Relaxed structures from a DFT study of the fcc Rh(111) / 3 atomic planes of N-terminated rock-salt TiN(111) / fcc Rh(111) junction

They can include metastable forms and reference structures, such as a clean host or a free molecule. Learned potentials proposed many of the starting structures, and made any amorphous part.

The stack (N14Rh90Ti7), relaxed in r2SCAN under constraints:
111
Lattice="8.0143 0 0 -4.0072 6.9406 0 0 0 37" pbc="T T F"
Rh 0 1.542 6.5
Rh 2.671 1.542 6.5
Rh 5.343 1.542 6.5
Rh -1.336 3.856 6.5
Rh 1.336 3.856 6.5
Rh 4.007 3.856 6.5
Rh -2.671 6.169 6.5
Rh 0 6.169 6.5
Rh 2.671 6.169 6.5
Rh 1.336 0.771 8.702
Rh 4.007 0.771 8.702
Rh 6.679 0.771 8.702
Rh 0 3.085 8.702
Rh 2.671 3.085 8.702
Rh 5.343 3.085 8.702
Rh -1.336 5.398 8.702
Rh 1.336 5.398 8.702
Rh 4.007 5.398 8.702
Rh 2.674 0.004 10.881
Rh -1.337 2.318 10.875
Rh 1.323 2.314 10.883
Rh 4.003 2.31 10.875
Rh -2.668 4.624 10.881
Rh 0.008 4.637 10.883
Rh 2.676 4.616 10.882
Rh 1.341 6.938 10.874
Rh 4.002 6.94 10.881
Rh 5.343 1.544 13.05
Rh 0.022 1.541 13.079
Rh 2.687 1.554 13.09
Rh -1.334 3.838 13.09
Rh 1.336 3.856 13.122
Rh 3.999 3.877 13.08
Rh -2.672 6.171 13.084
Rh -0.013 6.154 13.081
Rh 2.655 6.179 13.09
Rh 4.025 0.725 15.247
Rh 6.712 0.811 15.248
Rh 5.294 3.095 15.247
Rh 1.402 0.747 15.293
Rh -1.391 5.355 15.291
Rh 3.996 5.468 15.292
Rh 0.008 3.052 15.411
Rh 2.698 3.11 15.412
Rh 1.304 5.409 15.414
N 1.335 3.857 16.639
N -0.88 1.976 16.949
N 0.816 6.718 16.949
N 4.074 2.88 16.951
N 1.917 0.89 17.219
N -1.526 4.84 17.219
N 3.617 5.845 17.219
Ti 5.343 1.545 17.864
Ti 0.138 0.664 17.969
Ti 4.701 4.417 17.97
Ti -0.829 6.492 17.967
Ti -0.538 3.556 18.348
Ti 2.011 5.633 18.35
Ti 2.535 2.385 18.351
N 6.488 0.373 19.101
N 3.757 1.138 19.101
N 5.787 3.122 19.102
N 0.727 2.203 19.289
N 3.073 4.158 19.289
N 0.207 5.213 19.287
N -2.674 6.171 19.648
Rh 1.277 0.801 20.818
Rh 4.01 5.335 20.821
Rh -1.283 5.436 20.819
Rh 6.611 0.723 21.04
Rh 3.997 0.853 21.04
Rh 0.033 3.048 21.039
Rh 2.688 3.136 21.04
Rh 5.418 3.054 21.039
Rh 1.283 5.389 21.04
Rh -2.672 6.169 23.124
Rh -0.016 1.525 23.213
Rh 2.645 1.547 23.189
Rh 5.341 1.543 23.23
Rh -1.321 3.877 23.19
Rh 4.029 3.853 23.217
Rh 2.68 6.145 23.191
Rh -0.008 6.192 23.215
Rh 1.334 3.856 23.253
Rh 0.01 0.005 25.407
Rh -1.332 2.318 25.407
Rh 1.34 2.308 25.418
Rh 3.999 2.313 25.408
Rh -0.008 4.622 25.416
Rh 2.67 4.632 25.416
Rh 5.331 4.632 25.407
Rh -1.338 6.928 25.408
Rh 1.337 6.933 25.408
Rh 1.335 0.77 27.587
Rh 4.006 0.77 27.587
Rh 6.678 0.77 27.587
Rh -0.001 3.084 27.587
Rh 2.67 3.084 27.587
Rh 5.342 3.084 27.587
Rh -1.337 5.397 27.587
Rh 1.335 5.397 27.587
Rh 4.006 5.397 27.587
Rh -0.001 1.541 29.789
Rh 2.67 1.541 29.789
Rh 5.342 1.541 29.789
Rh -1.337 3.855 29.789
Rh 1.335 3.855 29.789
Rh 4.006 3.855 29.789
Rh -2.672 6.169 29.789
Rh -0.001 6.169 29.789
Rh 2.67 6.169 29.789

The stack (N14Rh90Ti7), relaxed in r2SCAN under constraints:
111
Lattice="8.0143 0 0 -4.0072 6.9406 0 0 0 37" pbc="T T F"
Rh 0 1.542 6.5
Rh 2.671 1.542 6.5
Rh 5.343 1.542 6.5
Rh -1.336 3.856 6.5
Rh 1.336 3.856 6.5
Rh 4.007 3.856 6.5
Rh -2.671 6.169 6.5
Rh 0 6.169 6.5
Rh 2.671 6.169 6.5
Rh 1.336 0.771 8.702
Rh 4.007 0.771 8.702
Rh 6.679 0.771 8.702
Rh 0 3.085 8.702
Rh 2.671 3.085 8.702
Rh 5.343 3.085 8.702
Rh -1.336 5.398 8.702
Rh 1.336 5.398 8.702
Rh 4.007 5.398 8.702
Rh 2.671 0.006 10.873
Rh 5.332 0.006 10.882
Rh 1.338 2.307 10.881
Rh 4.019 2.32 10.882
Rh 6.678 2.301 10.881
Rh -2.666 4.623 10.871
Rh -0.007 4.628 10.881
Rh 2.676 4.632 10.882
Rh 4.001 6.937 10.873
Rh -2.672 6.171 13.036
Rh 2.681 1.519 13.099
Rh -0.007 1.566 13.074
Rh 3.992 3.839 13.076
Rh -1.362 3.861 13.1
Rh 1.335 3.857 13.06
Rh 0.023 6.167 13.073
Rh 2.688 6.191 13.099
Rh 5.343 1.543 13.166
Rh 1.284 0.762 15.249
Rh 2.605 3.038 15.25
Rh -0.01 3.167 15.249
Rh -1.318 5.45 15.249
Rh 1.412 5.368 15.251
Rh 4.041 5.362 15.25
Rh 4.011 0.709 15.468
Rh 6.733 0.81 15.47
Rh 5.285 3.116 15.471
N 5.341 1.545 16.642
N 0.207 0.587 17.002
N 4.734 4.517 17
N -0.934 6.473 17
N 2.481 2.687 17.188
N -0.25 3.453 17.188
N 1.78 5.436 17.188
Ti 2.011 1.007 17.94
Ti -1.471 4.7 17.938
Ti 3.469 5.87 17.941
Ti -0.83 1.866 18.322
Ti 4.145 2.979 18.32
Ti 0.694 6.731 18.319
Ti 1.336 3.859 18.426
N 6.488 0.214 19.07
N 3.617 1.219 19.07
N 5.924 3.204 19.07
N 0.815 2.092 19.34
N 3.127 4.29 19.34
N 0.066 5.195 19.338
N -2.672 6.172 19.65
Rh 1.303 0.783 20.876
Rh -1.31 5.424 20.877
Rh 4.015 5.367 20.878
Rh 6.623 0.729 20.998
Rh 3.995 0.842 20.997
Rh 0.017 3.04 21.041
Rh 2.704 3.126 21.041
Rh 5.409 3.062 20.996
Rh 1.286 5.409 21.043
Rh -0.014 1.528 23.208
Rh 5.342 1.545 23.205
Rh 2.655 1.553 23.199
Rh -1.32 3.868 23.199
Rh 1.335 3.859 23.239
Rh 4.028 3.856 23.21
Rh -2.671 6.17 23.167
Rh -0.009 6.192 23.21
Rh 2.672 6.153 23.2
Rh 0.007 0.011 25.406
Rh -1.334 2.319 25.407
Rh 1.34 2.312 25.415
Rh 4.002 2.314 25.408
Rh -0.005 4.625 25.414
Rh 2.67 4.632 25.414
Rh 5.33 4.628 25.405
Rh -1.331 6.931 25.407
Rh 1.338 6.938 25.408
Rh 1.335 0.772 27.587
Rh 4.007 0.772 27.587
Rh 6.678 0.772 27.587
Rh 0 3.086 27.587
Rh 2.671 3.086 27.587
Rh 5.342 3.086 27.587
Rh -1.336 5.399 27.587
Rh 1.335 5.399 27.587
Rh 4.007 5.399 27.587
Rh 0 1.543 29.789
Rh 2.671 1.543 29.789
Rh 5.342 1.543 29.789
Rh -1.336 3.857 29.789
Rh 1.335 3.857 29.789
Rh 4.007 3.857 29.789
Rh -2.672 6.17 29.789
Rh 0 6.17 29.789
Rh 2.671 6.17 29.789

The stack (N14Rh90Ti7), relaxed in r2SCAN under constraints:
111
Lattice="8.0143 0 0 -4.0072 6.9406 0 0 0 37" pbc="T T F"
Rh 0 1.542 6.5
Rh 2.671 1.542 6.5
Rh 5.343 1.542 6.5
Rh -1.336 3.856 6.5
Rh 1.336 3.856 6.5
Rh 4.007 3.856 6.5
Rh -2.671 6.169 6.5
Rh 0 6.169 6.5
Rh 2.671 6.169 6.5
Rh 1.336 0.771 8.702
Rh 4.007 0.771 8.702
Rh 6.679 0.771 8.702
Rh 0 3.085 8.702
Rh 2.671 3.085 8.702
Rh 5.343 3.085 8.702
Rh -1.336 5.398 8.702
Rh 1.336 5.398 8.702
Rh 4.007 5.398 8.702
Rh 5.343 0.006 10.873
Rh 8.003 0.006 10.882
Rh -1.324 2.32 10.882
Rh 1.335 2.301 10.881
Rh 4.01 2.307 10.882
Rh -2.667 4.632 10.883
Rh 0.006 4.623 10.871
Rh 2.665 4.627 10.882
Rh -1.342 6.937 10.873
Rh -0.001 6.171 13.036
Rh 5.353 1.52 13.098
Rh 2.664 1.566 13.074
Rh -1.351 3.839 13.076
Rh 1.31 3.86 13.1
Rh 4.007 3.857 13.062
Rh -2.656 6.191 13.099
Rh 2.694 6.167 13.073
Rh 0.001 1.542 13.164
Rh 3.957 0.763 15.248
Rh -1.303 5.363 15.248
Rh 1.354 5.448 15.247
Rh 5.276 3.037 15.254
Rh 2.662 3.168 15.253
Rh 4.084 5.367 15.255
Rh 6.682 0.708 15.466
Rh 1.39 0.81 15.468
Rh -0.057 3.116 15.469
N -0.002 1.544 16.646
N 2.876 0.581 16.994
N -0.602 4.517 16.991
N 1.734 6.478 16.992
N 5.141 2.682 17.191
N 2.423 3.465 17.191
N 4.461 5.429 17.191
Ti 4.673 1.001 17.947
Ti 1.201 4.711 17.946
Ti -1.864 5.864 17.948
Ti 1.83 1.868 18.3
Ti -1.193 2.967 18.298
Ti 3.373 6.742 18.298
Ti 4.008 3.859 18.445
N 1.145 0.212 19.072
N 6.287 1.22 19.072
N 0.583 3.204 19.071
N 3.462 2.083 19.331
N -2.194 4.273 19.329
N 2.742 5.221 19.328
N -0.001 6.172 19.63
Rh 3.993 0.793 20.86
Rh -1.346 5.379 20.861
Rh 1.359 5.402 20.859
Rh 1.28 0.729 20.996
Rh 6.666 0.842 20.995
Rh 0.066 3.062 20.994
Rh 2.703 3.034 21.052
Rh 5.374 3.142 21.051
Rh 3.944 5.399 21.053
Rh 5.335 0.002 23.179
Rh 8.002 0.003 23.214
Rh -1.329 2.322 23.212
Rh 1.339 2.302 23.213
Rh 4.025 2.306 23.207
Rh -2.674 4.648 23.209
Rh 0.005 4.633 23.179
Rh 2.654 4.616 23.209
Rh -1.333 6.933 23.18
Rh -0.001 1.546 25.404
Rh 2.667 1.544 25.415
Rh 5.328 1.542 25.397
Rh -1.333 3.855 25.415
Rh 1.34 3.871 25.397
Rh 4.007 3.859 25.436
Rh -2.663 6.162 25.396
Rh 0 6.172 25.387
Rh 2.672 6.176 25.415
Rh 1.335 0.773 27.584
Rh 4.007 0.773 27.584
Rh 6.678 0.773 27.584
Rh 0 3.087 27.584
Rh 2.671 3.087 27.584
Rh 5.342 3.087 27.584
Rh -1.336 5.4 27.584
Rh 1.335 5.4 27.584
Rh 4.007 5.4 27.584
Rh 0 0.002 29.786
Rh 2.671 0.002 29.786
Rh 5.342 0.002 29.786
Rh -1.336 2.316 29.786
Rh 1.335 2.316 29.786
Rh 4.007 2.316 29.786
Rh -2.672 4.629 29.786
Rh 0 4.629 29.786
Rh 2.671 4.629 29.786

The stack (N14Rh89Ti7), relaxed in r2SCAN under constraints:
110
Lattice="8.0143 0 0 -4.0072 6.9406 0 0 0 37" pbc="T T F"
Rh 0 1.542 6.5
Rh 2.671 1.542 6.5
Rh 5.343 1.542 6.5
Rh -1.336 3.856 6.5
Rh 1.336 3.856 6.5
Rh 4.007 3.856 6.5
Rh -2.671 6.169 6.5
Rh 0 6.169 6.5
Rh 2.671 6.169 6.5
Rh 1.336 0.771 8.702
Rh 4.007 0.771 8.702
Rh 6.679 0.771 8.702
Rh 0 3.085 8.702
Rh 2.671 3.085 8.702
Rh 5.343 3.085 8.702
Rh -1.336 5.398 8.702
Rh 1.336 5.398 8.702
Rh 4.007 5.398 8.702
Rh 2.676 0.011 10.876
Rh 5.347 0.002 10.873
Rh 1.324 2.316 10.869
Rh 4.006 2.315 10.879
Rh 6.679 2.31 10.876
Rh 0.003 4.632 10.886
Rh 2.676 4.629 10.879
Rh 5.347 4.615 10.887
Rh 4.005 6.938 10.874
Rh 0 1.528 13.108
Rh 5.374 1.53 13.088
Rh 2.688 1.576 13.073
Rh -1.33 3.814 13.089
Rh 1.345 3.855 13.103
Rh 4.024 3.866 13.128
Rh -2.69 6.175 13.066
Rh -0.014 6.154 13.068
Rh 2.648 6.185 13.086
Rh 4.038 0.73 15.183
Rh 1.411 0.764 15.227
Rh -1.425 5.342 15.241
Rh 3.94 5.603 15.223
Rh 5.386 2.945 15.373
Rh 0.027 2.998 15.359
Rh 2.708 3.168 15.364
Rh 1.279 5.444 15.385
N 1.305 3.884 16.595
N -1.162 2.221 16.796
N 4.015 3.015 16.914
N 0.777 6.855 16.88
N 1.804 1.004 17.145
N 3.519 6.016 17.112
N -1.64 4.987 17.173
Ti -0.053 0.899 17.71
Ti 4.584 4.591 17.929
Ti -0.895 6.635 17.863
Ti 5.231 1.707 17.956
Ti 2.387 2.529 18.273
Ti -0.651 3.728 18.311
Ti 1.928 5.803 18.262
N 6.454 0.525 19.02
N 3.614 1.265 19.048
N 5.674 3.298 19.077
N 0.591 2.324 19.159
N 2.962 4.299 19.215
N 0.125 5.38 19.205
N -2.761 6.271 19.609
Rh 1.188 0.925 20.73
Rh 3.921 5.461 20.771
Rh -1.366 5.558 20.765
Rh 6.532 0.85 20.972
Rh 3.908 0.976 20.982
Rh -0.051 3.166 20.954
Rh 5.325 3.181 21.004
Rh 2.594 3.26 20.967
Rh 1.196 5.517 20.968
Rh -0.098 1.648 23.144
Rh 2.56 1.672 23.122
Rh -1.402 3.998 23.127
Rh -2.756 6.296 23.054
Rh 2.595 6.269 23.124
Rh 5.258 1.665 23.17
Rh 1.249 3.981 23.182
Rh 3.942 3.977 23.158
Rh -0.091 6.316 23.151
Rh 2.585 0.11 25.342
Rh 5.26 0.114 25.345
Rh 7.94 0.127 25.341
Rh 1.256 2.43 25.35
Rh 3.914 2.436 25.345
Rh 6.6 2.44 25.342
Rh -0.09 4.745 25.35
Rh 5.249 4.756 25.34
Rh 2.586 4.754 25.351
Rh 1.251 0.893 27.522
Rh 3.922 0.893 27.522
Rh 6.594 0.893 27.522
Rh -0.085 3.207 27.522
Rh 2.586 3.207 27.522
Rh 5.258 3.207 27.522
Rh -1.421 5.52 27.522
Rh 1.251 5.52 27.522
Rh 3.922 5.52 27.522
Rh -0.085 1.664 29.724
Rh 2.586 1.664 29.724
Rh 5.258 1.664 29.724
Rh -1.421 3.978 29.724
Rh 1.251 3.978 29.724
Rh 3.922 3.978 29.724
Rh -2.756 6.291 29.724
Rh -0.085 6.291 29.724
Rh 2.586 6.291 29.724

One of the parted halves (N14Rh45Ti7), relaxed in r2SCAN with the first 18 atoms held:
66
Lattice="8.0143 0 0 -4.0072 6.9406 0 0 0 37" pbc="T T F"
Rh 0 1.542 6.5
Rh 2.671 1.542 6.5
Rh 5.343 1.542 6.5
Rh -1.336 3.856 6.5
Rh 1.336 3.856 6.5
Rh 4.007 3.856 6.5
Rh -2.671 6.169 6.5
Rh 0 6.169 6.5
Rh 2.671 6.169 6.5
Rh 1.336 0.771 8.702
Rh 4.007 0.771 8.702
Rh 6.679 0.771 8.702
Rh 0 3.085 8.702
Rh 2.671 3.085 8.702
Rh 5.343 3.085 8.702
Rh -1.336 5.398 8.702
Rh 1.336 5.398 8.702
Rh 4.007 5.398 8.702
Rh 5.328 0.009 10.856
Rh 1.347 2.302 10.861
Rh 4.018 2.313 10.902
Rh 6.668 2.316 10.88
Rh -2.665 4.637 10.882
Rh 0.003 4.627 10.886
Rh 2.665 4.619 10.874
Rh -1.331 6.938 10.905
Rh 4.004 6.934 10.85
Rh 0.002 1.538 13.031
Rh 2.654 6.178 13.032
Rh 2.686 1.541 13.136
Rh 1.328 3.844 13.073
Rh -1.357 3.862 13.106
Rh 3.992 3.85 13.071
Rh -2.671 6.196 13.073
Rh -0.006 6.181 13.089
Rh 5.35 1.549 13.155
Rh 3.98 5.413 15.207
Rh 6.773 0.698 15.291
Rh -0.075 3.025 15.304
Rh 2.639 3.096 15.28
Rh 1.351 5.346 15.33
Rh 1.351 0.853 15.396
Rh 5.318 3.196 15.459
Rh -1.327 5.513 15.495
Rh 4.197 0.871 15.724
N 0.03 4.496 16.552
N 5.141 4.836 16.582
N 2.66 0.192 16.71
N -0.079 1.532 16.679
N 1.636 6.731 16.67
N 4.973 2.207 17.118
N 2.367 3.117 17.167
Ti 3.328 6.616 18.222
Ti 1.148 4.481 18.307
Ti -1.777 5.568 18.318
Ti 1.722 1.662 18.401
Ti -1.199 2.514 18.391
Ti 3.945 3.461 18.442
Ti 4.585 0.649 18.545
N 2.867 5.002 18.922
N -0.024 5.873 18.947
N -2.966 6.849 18.892
N 5.759 3.895 19.036
N 0.524 2.919 19.123
N 6.318 0.917 19.225
N 3.37 1.899 19.318

One of the parted halves (Rh45), relaxed in r2SCAN with the first 18 atoms held:
45
Lattice="8.0143 0 0 -4.0072 6.9406 0 0 0 37" pbc="T T F"
Rh 1.335 0.773 27.584
Rh 4.007 0.773 27.584
Rh 6.678 0.773 27.584
Rh 0 3.087 27.584
Rh 2.671 3.087 27.584
Rh 5.342 3.087 27.584
Rh -1.336 5.4 27.584
Rh 1.335 5.4 27.584
Rh 4.007 5.4 27.584
Rh 0 0.002 29.786
Rh 2.671 0.002 29.786
Rh 5.342 0.002 29.786
Rh -1.336 2.316 29.786
Rh 1.335 2.316 29.786
Rh 4.007 2.316 29.786
Rh -2.672 4.629 29.786
Rh 0 4.629 29.786
Rh 2.671 4.629 29.786
Rh 1.337 0.769 21.032
Rh 4.006 0.769 21.033
Rh 6.677 0.771 21.034
Rh -0.001 3.082 21.033
Rh 2.67 3.085 21.034
Rh 5.344 3.082 21.034
Rh -1.336 5.399 21.033
Rh 1.336 5.396 21.034
Rh 4.006 5.396 21.034
Rh 0 0 23.194
Rh 2.671 0.001 23.193
Rh 5.342 0 23.193
Rh -1.336 2.315 23.193
Rh 1.335 2.314 23.194
Rh 4.007 2.314 23.194
Rh 0 4.627 23.194
Rh 2.671 4.628 23.193
Rh 5.342 4.627 23.193
Rh -0.001 1.544 25.391
Rh 2.671 1.544 25.392
Rh 5.343 1.544 25.392
Rh -1.336 3.858 25.391
Rh 1.336 3.857 25.392
Rh 4.006 3.857 25.391
Rh -2.672 6.171 25.391
Rh -0.001 6.171 25.392
Rh 2.671 6.171 25.392
